Relaxed structures: Fddd TiSi2(111) on Cmcm Y3Ge4(001)

4 cells of TiSi2(111) on 4 of Y3Ge4(001), with [01-1] along [1-10]; the film is strained by +0.1% and −4.0% in the plane and +1.1% along its normal. The learned potential PET-MAD placed the film on the substrate, for up to three pairs of terminations. DFT then relaxed up to 6 Å on each side of the interface, with the rest of the substrate held and the rest of the film rigid, and the same atoms of each slab alone.

The interface (32 Ge, 64 Si, 32 Ti and 24 Y atoms), relaxed in r2SCAN+rVV10:
152
Lattice="-2.0332 5.3167 0 -14.2324 -5.3167 0 0 0 43.2" pbc="T T F"
Ge -12.198 -0.581 7.522
Ge -8.132 -0.581 7.522
Ge -4.065 -0.581 7.522
Ge -2.032 4.736 7.522
Y -12.199 -3.563 8.623
Y -10.166 1.754 8.623
Y -6.099 1.754 8.623
Y -2.033 1.754 8.623
Ge -14.237 -1.264 8.861
Ge -10.171 -1.264 8.861
Ge -6.104 -1.264 8.861
Ge -4.071 4.052 8.861
Ge -14.229 -2.95 10.784
Ge -10.163 -2.95 10.784
Ge -8.13 2.366 10.784
Ge -4.063 2.366 10.784
Y -12.2 -0.5 10.882
Y -8.134 -0.5 10.882
Y -4.068 -0.5 10.882
Y -2.034 4.817 10.882
Ge -14.232 -1.276 12.835
Ge -10.166 -1.276 12.835
Ge -6.1 -1.276 12.835
Ge -4.066 4.041 12.835
Y -12.199 -3.515 13.01
Y -10.166 1.802 13.01
Y -6.1 1.802 13.01
Y -2.033 1.802 13.01
Ge -12.199 0 14.383
Ge -8.133 0 14.383
Ge -4.066 0 14.383
Ge 0 0 14.383
Y -14.234 -1.833 15.73
Y -10.154 -1.762 15.725
Y -6.093 -1.802 15.771
Y -4.071 3.467 15.772
Ge -12.189 -4.068 15.851
Ge -10.207 1.282 15.942
Ge -2.047 1.214 15.962
Ge -6.113 1.26 16
Ge -12.153 -2.369 17.716
Y -14.123 -4.883 17.887
Ge -8.157 -2.363 17.885
Ge -1.99 2.836 17.945
Y -8.214 0.528 17.963
Y -4.083 0.457 18.025
Y -12.303 0.568 17.955
Ge -6.08 2.885 18.053
Y -13.956 -1.984 19.83
Y -10.314 -1.627 19.826
Ge -1.851 1.002 19.919
Ge -6.245 1.149 20.004
Y -6.261 -1.866 20.128
Ge -10.413 1.415 20.072
Y -3.904 3.267 20.191
Ge -12.598 -4.493 20.554
Si -12.336 0.15 21.079
Si -8.326 -0.101 21.49
Si -1.456 2.591 21.843
Si -4.023 -1.304 21.855
Si -4.826 0.85 22.084
Si -11.939 -2.088 22.192
Si -2.335 4.74 22.302
Si -9.342 1.89 22.474
Ti -9.403 -2.201 22.694
Ti -2.421 0.516 22.73
Ti -6.925 1.807 22.696
Ti -14.093 -0.777 22.785
Ti -13.718 -3.703 23.428
Ti -6.525 -1.091 23.46
Ti -11.118 0.206 23.481
Ti -4.028 2.907 23.514
Si -11.205 -3.793 23.899
Si -8.649 0.107 24.018
Si -4.075 -1.168 24.186
Si -1.552 2.898 24.166
Si -12.886 -1.461 24.833
Si -1.211 -0.121 24.843
Si -5.785 1.198 24.822
Si -8.337 -2.785 24.862
Si -10.453 -1.588 25.159
Si -15.015 -0.176 25.177
Si -3.347 1.111 25.182
Si -7.924 2.409 25.179
Si -14.65 -3.226 26.141
Si -7.535 -0.571 26.098
Si -12.123 0.772 26.068
Si -4.984 3.412 26.146
Ti -12.175 -3.252 26.431
Ti -9.649 0.718 26.444
Ti -5.071 -0.594 26.458
Ti -2.522 3.405 26.471
Ti -9.295 -2.245 27.346
Ti -13.869 -0.916 27.346
Ti -2.178 0.414 27.346
Ti -6.753 1.743 27.346
Si -13.933 -4.952 27.701
Si -6.816 -2.293 27.701
Si -11.391 -0.964 27.701
Si -4.275 1.694 27.701
Si -11.06 -3.919 28.609
Si -3.944 -1.26 28.609
Si -8.518 0.069 28.609
Si -1.402 2.727 28.609
Si -13.192 -2.724 28.938
Si -6.076 -0.066 28.938
Si -10.65 1.263 28.938
Si -3.534 3.922 28.938
Si -10.321 -1.69 29.84
Si -14.896 -0.361 29.84
Si -3.205 0.968 29.84
Si -7.78 2.298 29.84
Ti -7.843 -1.739 30.202
Ti -12.418 -0.41 30.202
Ti -0.727 0.919 30.202
Ti -5.302 2.248 30.202
Ti -12.064 -3.393 31.075
Ti -4.947 -0.735 31.075
Ti -9.522 0.594 31.075
Ti -2.406 3.253 31.075
Si -9.597 -3.397 31.426
Si -14.172 -2.068 31.426
Si -2.481 -0.739 31.426
Si -7.056 0.59 31.426
Si -13.814 -5.086 32.362
Si -6.698 -2.427 32.362
Si -11.273 -1.098 32.362
Si -4.156 1.56 32.362
Si -8.809 -1.21 32.698
Si -13.383 0.12 32.698
Si -1.693 1.449 32.698
Si -6.267 2.778 32.698
Si -13.048 -2.866 33.405
Si -5.931 -0.207 33.405
Si -10.506 1.122 33.405
Si -3.39 3.78 33.405
Ti -10.555 -2.893 34.031
Ti -15.129 -1.564 34.031
Ti -3.438 -0.235 34.031
Ti -8.013 1.094 34.031
Ti -7.614 -1.876 34.798
Ti -12.188 -0.547 34.798
Ti -0.497 0.782 34.798
Ti -5.072 2.111 34.798
Si -9.716 -0.729 35.212
Si -14.291 0.6 35.212
Si -2.6 1.929 35.212
Si -7.175 3.258 35.212
Si -13.211 -2.624 35.748
Si -6.095 0.034 35.748
Si -10.67 1.364 35.748
Si -3.554 4.022 35.748

The strained slab of Fddd TiSi2(111) alone (64 Si and 32 Ti atoms), relaxed in r2SCAN+rVV10:
96
Lattice="-2.0332 5.3167 0 -14.2324 -5.3167 0 0 0 28" pbc="T T F"
Si -11.023 -4.041 6.946
Si -3.907 -1.382 6.946
Si -8.481 -0.053 6.946
Si -1.365 2.605 6.946
Si -11.99 -1.973 7.576
Si -4.874 0.686 7.576
Si -9.448 2.015 7.576
Si -2.332 4.673 7.576
Ti -9.511 -2.116 7.938
Ti -14.085 -0.787 7.938
Ti -2.394 0.542 7.938
Ti -6.969 1.871 7.938
Ti -13.692 -3.753 8.705
Ti -6.576 -1.095 8.705
Ti -11.151 0.234 8.705
Ti -4.035 2.892 8.705
Si -11.225 -3.816 9.303
Si -4.109 -1.158 9.303
Si -8.684 0.172 9.303
Si -1.568 2.83 9.303
Si -8.327 -2.784 10.057
Si -12.902 -1.455 10.057
Si -1.211 -0.126 10.057
Si -5.785 1.203 10.057
Si -10.458 -1.564 10.401
Si -15.032 -0.235 10.401
Si -3.342 1.095 10.401
Si -7.916 2.424 10.401
Si -14.656 -3.229 11.336
Si -7.54 -0.57 11.336
Si -12.114 0.759 11.336
Si -4.998 3.417 11.336
Ti -12.184 -3.244 11.675
Ti -5.067 -0.586 11.675
Ti -9.642 0.744 11.675
Ti -2.526 3.402 11.675
Ti -9.302 -2.248 12.574
Ti -13.876 -0.919 12.574
Ti -2.185 0.41 12.574
Ti -6.76 1.739 12.574
Si -13.94 -4.955 12.929
Si -6.823 -2.297 12.929
Si -11.398 -0.968 12.929
Si -4.282 1.691 12.929
Si -11.067 -3.922 13.836
Si -3.951 -1.264 13.836
Si -8.525 0.065 13.836
Si -1.409 2.724 13.836
Si -13.199 -2.728 14.166
Si -6.083 -0.07 14.166
Si -10.658 1.26 14.166
Si -3.541 3.918 14.166
Si -10.328 -1.693 15.068
Si -14.903 -0.364 15.068
Si -3.212 0.965 15.068
Si -7.787 2.294 15.068
Ti -7.85 -1.743 15.43
Ti -12.425 -0.413 15.43
Ti -0.734 0.916 15.43
Ti -5.309 2.245 15.43
Ti -12.071 -3.397 16.303
Ti -4.954 -0.738 16.303
Ti -9.529 0.591 16.303
Ti -2.413 3.249 16.303
Si -9.604 -3.401 16.653
Si -14.179 -2.072 16.653
Si -2.488 -0.742 16.653
Si -7.063 0.587 16.653
Si -13.821 -5.089 17.59
Si -6.705 -2.431 17.59
Si -11.28 -1.102 17.59
Si -4.163 1.557 17.59
Si -8.816 -1.213 17.926
Si -13.39 0.116 17.926
Si -1.7 1.445 17.926
Si -6.274 2.774 17.926
Si -13.055 -2.869 18.633
Si -5.938 -0.211 18.633
Si -10.513 1.118 18.633
Si -3.397 3.777 18.633
Ti -10.562 -2.897 19.259
Ti -15.136 -1.567 19.259
Ti -3.445 -0.238 19.259
Ti -8.02 1.091 19.259
Ti -7.621 -1.88 20.026
Ti -12.195 -0.55 20.026
Ti -0.504 0.779 20.026
Ti -5.079 2.108 20.026
Si -9.723 -0.733 20.439
Si -14.298 0.596 20.439
Si -2.607 1.926 20.439
Si -7.181 3.255 20.439
Si -13.219 -2.627 20.976
Si -6.102 0.031 20.976
Si -10.677 1.36 20.976
Si -3.561 4.019 20.976

The interface (32 Ge, 64 Si, 32 Ti and 24 Y atoms), relaxed in r2SCAN+rVV10:
152
Lattice="-2.0332 5.3167 0 -14.2324 -5.3167 0 0 0 40.96" pbc="T T F"
Ge -14.231 -2.832 6.55
Ge -10.165 -2.832 6.55
Y -12.199 -0.603 6.616
Y -8.133 -0.603 6.616
Y -4.066 -0.603 6.616
Ge -8.132 2.484 6.55
Ge -4.065 2.484 6.55
Y -2.033 4.714 6.616
Ge -14.234 -1.331 8.604
Ge -10.168 -1.331 8.604
Ge -6.101 -1.331 8.604
Ge -4.068 3.986 8.604
Y -12.199 -3.574 8.772
Y -10.166 1.742 8.772
Y -6.099 1.742 8.772
Y -2.033 1.742 8.772
Ge -12.199 -0.043 10.124
Ge -8.133 -0.043 10.124
Ge -4.066 -0.043 10.124
Ge -2.033 5.273 10.124
Y -14.232 -1.802 11.535
Y -10.166 -1.802 11.535
Y -6.1 -1.802 11.535
Y -4.066 3.515 11.535
Ge -12.199 -4.041 11.71
Ge -10.166 1.276 11.71
Ge -6.1 1.276 11.71
Ge -2.033 1.276 11.71
Y -14.232 -4.832 13.714
Ge -12.199 -2.416 13.714
Ge -8.133 -2.416 13.714
Y -12.199 0.485 13.714
Y -8.133 0.484 13.714
Y -4.066 0.484 13.714
Ge -6.1 2.901 13.714
Ge -2.033 2.901 13.714
Ge -10.129 1.307 15.639
Ge -12.196 -4.026 15.68
Ge -2.051 1.309 15.742
Ge -6.096 1.306 15.781
Y -6.102 -1.769 15.922
Y -4.089 3.553 15.939
Y -14.2 -1.796 15.961
Y -10.148 -1.778 15.953
Ge -12.148 0.183 16.82
Ge -14.244 -5.156 16.943
Ge -8.097 0.107 17.142
Ge -4.109 0.163 17.199
Y -10.297 1.59 18.515
Y -12.084 -4.137 18.638
Y -1.943 1.765 18.72
Ge -6.31 -1.236 18.788
Y -6.221 1.868 18.846
Ge -3.997 4.062 18.895
Ge -13.875 -1.791 19.083
Ge -9.746 -1.339 19.214
Si -2.089 5.004 20.203
Si -11.852 -1.616 20.307
Si -4.138 0.868 20.539
Si -8.688 2.263 20.615
Si -5.383 4.048 20.986
Si -10.481 -3.743 21.062
Si -7.894 0.121 21.055
Si -15.119 -2.356 21.23
Ti -5.768 -0.918 21.412
Ti -10.396 0.251 21.418
Ti -13.064 -3.665 21.458
Ti -3.306 2.988 21.493
Ti -8.701 -2.081 22.158
Ti -13.305 -0.707 22.247
Ti -1.667 0.639 22.233
Ti -6.205 1.927 22.264
Si -11.196 -2.026 22.717
Si -15.802 -0.597 22.731
Si -4.112 0.718 22.903
Si -8.691 1.933 22.909
Si -14.085 -3.011 23.613
Si -6.972 -0.367 23.577
Si -11.546 0.963 23.555
Si -4.44 3.629 23.594
Si -11.956 -4.22 23.91
Si -4.85 -1.592 23.922
Si -9.427 -0.313 23.904
Si -2.296 2.437 23.931
Si -12.323 -1.248 24.824
Si -0.644 0.085 24.847
Si -7.764 -2.568 24.884
Si -5.236 1.416 24.888
Ti -10.231 -2.561 25.18
Ti -14.803 -1.207 25.19
Ti -3.115 0.116 25.194
Ti -7.699 1.428 25.201
Ti -13.121 -3.555 26.086
Ti -6.005 -0.897 26.086
Ti -10.579 0.432 26.086
Ti -3.463 3.091 26.086
Si -8.483 -0.848 26.441
Si -13.057 0.481 26.441
Si -1.367 1.81 26.441
Si -5.941 3.139 26.441
Si -11.355 -1.881 27.349
Si -15.93 -0.552 27.349
Si -4.239 0.777 27.349
Si -8.814 2.106 27.349
Si -9.223 -3.075 27.678
Si -13.798 -1.746 27.678
Si -2.107 -0.417 27.678
Si -6.682 0.912 27.678
Si -12.094 -4.11 28.581
Si -4.978 -1.452 28.581
Si -9.553 -0.122 28.581
Si -2.436 2.536 28.581
Ti -14.572 -4.061 28.942
Ti -7.456 -1.402 28.942
Ti -12.03 -0.073 28.942
Ti -4.914 2.585 28.942
Ti -10.352 -2.407 29.815
Ti -14.926 -1.078 29.815
Ti -3.236 0.252 29.815
Ti -7.81 1.581 29.815
Si -12.818 -2.403 30.166
Si -5.702 0.256 30.166
Si -10.277 1.585 30.166
Si -3.16 4.243 30.166
Si -8.601 -0.714 31.102
Si -13.176 0.615 31.102
Si -1.485 1.944 31.102
Si -6.06 3.273 31.102
Si -13.607 -4.59 31.438
Si -6.49 -1.932 31.438
Si -11.065 -0.603 31.438
Si -3.949 2.056 31.438
Si -9.368 -2.934 32.145
Si -13.942 -1.605 32.145
Si -2.252 -0.276 32.145
Si -6.826 1.053 32.145
Ti -11.861 -2.907 32.771
Ti -4.745 -0.248 32.771
Ti -9.319 1.081 32.771
Ti -2.203 3.739 32.771
Ti -7.686 -1.265 33.538
Ti -12.26 0.064 33.538
Ti -0.569 1.393 33.538
Ti -5.144 2.722 33.538
Si -10.158 -1.083 33.952
Si -14.732 0.246 33.952
Si -3.042 1.575 33.952
Si -7.616 2.904 33.952
Si -9.204 -3.176 34.488
Si -13.778 -1.847 34.488
Si -2.088 -0.518 34.488
Si -6.662 0.812 34.488

The interface (32 Ge, 64 Si, 32 Ti and 24 Y atoms), relaxed in r2SCAN+rVV10:
152
Lattice="-2.0332 5.3167 0 -14.2324 -5.3167 0 0 0 40.96" pbc="T T F"
Y -12.197 -3.504 6.643
Ge -14.235 -1.364 6.65
Ge -10.169 -1.364 6.65
Ge -6.103 -1.364 6.65
Y -10.164 1.813 6.643
Y -6.098 1.813 6.643
Y -2.031 1.813 6.643
Ge -4.069 3.953 6.65
Ge -14.23 -2.96 8.675
Ge -10.164 -2.96 8.675
Y -12.199 -0.568 8.703
Y -8.133 -0.568 8.703
Y -4.066 -0.568 8.703
Ge -8.131 2.357 8.675
Ge -4.064 2.357 8.675
Y -2.033 4.748 8.703
Ge -14.233 -1.295 10.733
Ge -10.167 -1.295 10.733
Ge -6.1 -1.295 10.733
Ge -4.067 4.021 10.733
Y -12.199 -3.54 10.88
Y -10.166 1.777 10.88
Y -6.099 1.777 10.88
Y -2.033 1.777 10.88
Ge -12.199 0 12.263
Ge -8.133 0 12.263
Ge -4.066 0 12.263
Ge 0 0 12.263
Y -14.232 -1.802 13.637
Y -10.166 -1.802 13.637
Y -6.1 -1.802 13.637
Y -4.066 3.515 13.637
Ge -12.199 -4.041 13.811
Ge -10.166 1.276 13.811
Ge -6.1 1.276 13.811
Ge -2.033 1.276 13.811
Y -8.096 0.479 15.732
Y -14.236 -4.821 15.792
Ge -12.249 -2.373 15.831
Y -12.193 0.498 15.838
Y -4.065 0.488 15.804
Ge -6.088 2.906 15.795
Ge -2.011 2.945 15.769
Ge -8.17 -2.395 15.857
Ge -12.229 -4.027 17.749
Ge -9.991 1.224 17.696
Ge -1.999 1.351 17.664
Ge -6.197 1.191 17.84
Y -5.971 -1.83 18.041
Y -4.155 3.436 18.02
Y -10.264 -1.85 18.05
Y -14.3 -1.774 18.317
Ge -0.14 0.274 18.904
Ge -3.862 0.38 19.026
Ge -11.927 0.628 19.266
Ge -8.11 -0.815 19.656
Si -9.498 1.112 20.133
Si -12.344 -2.989 20.181
Si -2.479 3.346 20.245
Si -6.51 2.21 20.395
Si -5.799 -0.052 20.489
Si -9.109 -2.399 21.1
Si -13.599 -1.017 21.131
Si -1.903 0.437 21.075
Ti -13.612 -4.952 21.347
Ti -11.073 -0.908 21.293
Ti -6.6 -2.238 21.429
Ti -4.065 1.708 21.351
Ti -10.826 -3.984 22.129
Ti -3.712 -1.259 22.149
Ti -8.24 0.073 22.2
Ti -1.124 2.696 22.252
Si -3.26 3.965 22.602
Si -12.89 -2.711 22.698
Si -10.353 1.309 22.682
Si -5.75 0.006 22.833
Si -10.017 -1.639 23.49
Si -14.576 -0.313 23.521
Si -2.893 1.033 23.51
Si -7.454 2.344 23.472
Si -12.116 -0.409 23.838
Si -5.018 2.288 23.822
Si -7.562 -1.746 23.861
Si -0.442 0.878 23.851
Si -2.115 3.243 24.739
Si -11.764 -3.397 24.782
Si -4.644 -0.744 24.809
Si -9.228 0.581 24.761
Ti -9.297 -3.432 25.114
Ti -13.863 -2.109 25.111
Ti -2.175 -0.77 25.115
Ti -6.754 0.57 25.131
Ti -10.979 -1.094 26.011
Ti -15.553 0.235 26.011
Ti -3.862 1.564 26.011
Ti -8.437 2.894 26.011
Si -8.5 -1.142 26.366
Si -13.075 0.187 26.366
Si -1.384 1.516 26.366
Si -5.959 2.845 26.366
Si -12.744 -2.768 27.274
Si -5.628 -0.11 27.274
Si -10.203 1.22 27.274
Si -3.086 3.878 27.274
Si -10.301 -2.903 27.604
Si -14.876 -1.574 27.604
Si -3.185 -0.244 27.604
Si -7.76 1.085 27.604
Si -7.431 -1.868 28.506
Si -12.005 -0.539 28.506
Si -0.314 0.79 28.506
Si -4.889 2.119 28.506
Ti -9.527 -0.588 28.868
Ti -14.102 0.741 28.868
Ti -2.411 2.07 28.868
Ti -6.986 3.399 28.868
Ti -13.748 -2.242 29.741
Ti -6.631 0.416 29.741
Ti -11.206 1.745 29.741
Ti -4.09 4.404 29.741
Si -11.281 -2.246 30.091
Si -15.856 -0.917 30.091
Si -4.165 0.412 30.091
Si -8.74 1.741 30.091
Si -8.382 -1.277 31.027
Si -12.956 0.053 31.027
Si -1.266 1.382 31.027
Si -5.84 2.711 31.027
Si -13.034 -4.046 31.364
Si -5.918 -1.388 31.364
Si -10.493 -0.059 31.364
Si -3.377 2.599 31.364
Si -10.157 -3.044 32.071
Si -14.732 -1.715 32.071
Si -3.041 -0.386 32.071
Si -7.615 0.944 32.071
Ti -12.238 -1.742 32.697
Ti -5.122 0.916 32.697
Ti -9.697 2.245 32.697
Ti -2.581 4.904 32.697
Ti -9.297 -0.725 33.463
Ti -13.872 0.604 33.463
Ti -2.181 1.933 33.463
Ti -6.756 3.262 33.463
Si -13.941 -3.566 33.877
Si -6.825 -0.908 33.877
Si -11.4 0.422 33.877
Si -4.284 3.08 33.877
Si -10.321 -2.802 34.414
Si -14.896 -1.473 34.414
Si -3.205 -0.144 34.414
Si -7.779 1.185 34.414
